Relaxed structures from a DFT study of an adlayer of CN on Si-terminated tetragonal WSi2(112)

They can include metastable forms and reference structures, such as a clean host or a free molecule. Learned potentials proposed many of the starting structures, and made any amorphous part.

A slab (C18N18Si60W24), relaxed in rev-vdW-DF2 with the first 48 atoms held:
120
Lattice="12.8777 0 0 -3.2607 9.6582 0 0 0 25" pbc="T T F"
Si 3.079 3.092 6
Si 9.518 3.092 6
Si -0.154 6.311 6
Si 6.285 6.311 6
Si 3.051 9.531 6
Si 9.49 9.531 6
Si 5.51 2.3 6.67
Si 11.949 2.3 6.67
Si 2.276 5.519 6.67
Si 8.715 5.519 6.67
Si -0.957 8.739 6.67
Si 5.482 8.739 6.67
W 1.479 1.485 7.322
W 7.918 1.485 7.322
W 4.685 4.705 7.322
W 11.124 4.705 7.322
W 1.451 7.924 7.322
W 7.89 7.924 7.322
Si 3.887 0.671 7.973
Si 10.326 0.671 7.973
Si 0.654 3.89 7.973
Si 7.093 3.89 7.973
Si 3.86 7.109 7.973
Si 10.299 7.109 7.973
Si 3.085 3.098 8.643
Si 9.524 3.098 8.643
Si -0.148 6.317 8.643
Si 6.29 6.317 8.643
Si 3.057 9.537 8.643
Si 9.496 9.537 8.643
W 5.493 2.283 9.294
W 11.932 2.283 9.294
W 2.26 5.503 9.294
W 8.699 5.503 9.294
W -0.973 8.722 9.294
W 5.465 8.722 9.294
Si 1.462 1.468 9.946
Si 7.901 1.468 9.946
Si 4.668 4.688 9.946
Si 11.107 4.688 9.946
Si 1.435 7.907 9.946
Si 7.874 7.907 9.946
Si 3.893 0.676 10.616
Si 10.332 0.676 10.616
Si 0.66 3.896 10.616
Si 7.099 3.896 10.616
Si 3.866 7.115 10.616
Si 10.304 7.115 10.616
W 3.087 3.096 11.198
W 9.49 3.065 11.245
W 6.263 6.337 11.244
W 3.07 9.51 11.241
W -0.118 6.328 11.327
W 9.505 9.543 11.406
Si 2.309 5.411 11.862
Si 5.44 8.691 11.925
Si 5.503 2.258 12.027
Si 11.864 2.281 12
Si 8.644 5.438 12.024
Si -0.94 8.689 12.182
Si 4.759 4.735 12.437
Si 11.122 4.709 12.433
Si 1.571 1.614 12.486
Si 1.437 8.114 12.528
Si 7.826 1.568 12.612
Si 7.901 7.778 12.656
W 10.342 0.671 13.212
W 10.35 6.996 13.228
W 3.927 0.81 13.252
W 0.513 3.943 13.276
W 6.995 3.988 13.306
W 3.762 7.004 13.342
Si 1.285 6.196 13.925
Si -3.085 9.377 13.989
C 8.475 0.695 14.229
C 7.363 8.507 14.313
C 1.901 1.775 14.366
C 3.912 5.348 14.41
Si 5.062 2.851 14.577
Si 11.742 2.419 14.705
Si 8.662 5.501 14.651
N 3.685 4.087 14.767
N 4.674 9.166 14.812
N 8.242 9.444 14.802
N 10.037 3.076 14.915
Si -1.118 5.243 14.858
N 1.178 0.754 15.031
Si 8.291 2.481 14.963
C 10.118 4.368 15.022
Si 5.847 5.711 15.002
N 1.731 9.607 14.998
Si 2.064 3.486 15.129
C -2.151 7.583 15.092
C 3.741 0.082 15.192
Si 3.093 8.557 15.299
Si 5.993 8.055 15.424
C 0.932 6.896 15.608
N -1.898 8.051 16.195
C 5.172 2.28 16.338
C 8.382 6.225 16.326
Si -1.097 9.572 16.255
C 12.055 2.022 16.474
N 0.752 7.417 16.642
C -1.008 5.309 16.703
C 8.154 2.413 16.794
C 5.488 5.277 16.758
C 1.927 3.728 16.925
C 3.303 8.163 17.069
C 6.376 8.708 17.086
N 5.179 1.744 17.375
N 8.379 6.655 17.412
N 12.225 1.803 17.607
N -1.184 5.173 17.849
C 2.302 0.555 17.932
N 5.224 5.074 17.876
N 8.21 2.536 17.952
N 1.939 4.102 18.029
N 6.593 9.296 18.067
N 3.525 7.852 18.17
N 2.41 0.866 19.048

A slab (C18N18Si60W24), relaxed in rev-vdW-DF2 with the first 48 atoms held:
120
Lattice="12.8777 0 0 -3.2607 9.6582 0 0 0 25" pbc="T T F"
Si 3.079 3.092 6
Si 9.518 3.092 6
Si -0.154 6.311 6
Si 6.285 6.311 6
Si 3.051 9.531 6
Si 9.49 9.531 6
Si 5.51 2.3 6.67
Si 11.949 2.3 6.67
Si 2.276 5.519 6.67
Si 8.715 5.519 6.67
Si -0.957 8.739 6.67
Si 5.482 8.739 6.67
W 1.479 1.485 7.322
W 7.918 1.485 7.322
W 4.685 4.705 7.322
W 11.124 4.705 7.322
W 1.451 7.924 7.322
W 7.89 7.924 7.322
Si 3.887 0.671 7.973
Si 10.326 0.671 7.973
Si 0.654 3.89 7.973
Si 7.093 3.89 7.973
Si 3.86 7.109 7.973
Si 10.299 7.109 7.973
Si 3.085 3.098 8.643
Si 9.524 3.098 8.643
Si -0.148 6.317 8.643
Si 6.29 6.317 8.643
Si 3.057 9.537 8.643
Si 9.496 9.537 8.643
W 5.493 2.283 9.294
W 11.932 2.283 9.294
W 2.26 5.503 9.294
W 8.699 5.503 9.294
W -0.973 8.722 9.294
W 5.465 8.722 9.294
Si 1.462 1.468 9.946
Si 7.901 1.468 9.946
Si 4.668 4.688 9.946
Si 11.107 4.688 9.946
Si 1.435 7.907 9.946
Si 7.874 7.907 9.946
Si 3.893 0.676 10.616
Si 10.332 0.676 10.616
Si 0.66 3.896 10.616
Si 7.099 3.896 10.616
Si 3.866 7.115 10.616
Si 10.304 7.115 10.616
W 3.088 3.105 11.215
W 3.044 9.517 11.175
W 9.476 9.516 11.227
W 9.519 3.102 11.266
W -0.15 6.29 11.257
W 6.311 6.352 11.389
Si 11.888 2.227 11.975
Si 2.173 5.465 12.035
Si 8.734 5.506 12.005
Si -0.964 8.664 11.992
Si 5.394 8.751 11.964
Si 5.41 2.276 12.103
Si 7.793 1.558 12.3
Si 1.559 1.453 12.446
Si 4.723 4.657 12.434
Si 1.539 7.97 12.52
Si 11.117 4.788 12.668
Si 7.98 7.973 12.702
W 3.848 0.681 13.142
W 0.814 3.702 13.232
W 9.997 0.987 13.349
W 7.177 3.874 13.325
W 3.891 7.007 13.288
W 10.359 7.165 13.312
Si 6.241 6.142 14.012
C 7.831 1.605 14.146
C -1.065 4.026 14.262
C 7.512 8.866 14.348
C 3.891 5.367 14.408
C 0.318 1.714 14.515
Si 2.867 2.685 14.516
C 1.863 8.097 14.475
Si 9.072 5.396 14.624
Si -1.108 9.255 14.556
N 0.615 0.489 14.832
N 7.108 0.6 14.779
N 4.026 4.121 14.849
N 6.322 9.335 14.812
Si 11.495 2.356 14.947
N -0.149 4.863 14.862
Si 8.97 2.86 14.985
Si 1.616 5.379 14.993
N 1.044 7.057 14.951
Si 5.376 0.288 15.05
Si -0.722 6.605 15.062
Si 9.205 8.619 15.109
Si 4.684 8.711 15.064
Si 5.724 3.73 15.271
C 6.52 6.708 15.737
C 2.428 2.384 16.293
C -0.707 8.98 16.344
C 8.902 5.325 16.452
C 8.572 2.33 16.693
C 2.171 5.221 16.725
C 5.176 0.725 16.809
C 11.538 2.324 16.779
C -1.061 6.232 16.837
N 6.579 7.083 16.845
C 4.187 8.319 16.783
C 9.156 8.514 16.931
C 5.77 3.966 17.066
N 2.011 2.143 17.355
N -0.375 8.843 17.455
N 8.831 5.143 17.605
N 8.298 1.78 17.684
N 2.545 5.274 17.827
N 3.7 8.048 17.807
N 5.131 1.187 17.878
N 11.65 2.348 17.94
N -1.176 5.786 17.907
N 9.127 8.527 18.096
N 5.758 4.253 18.198
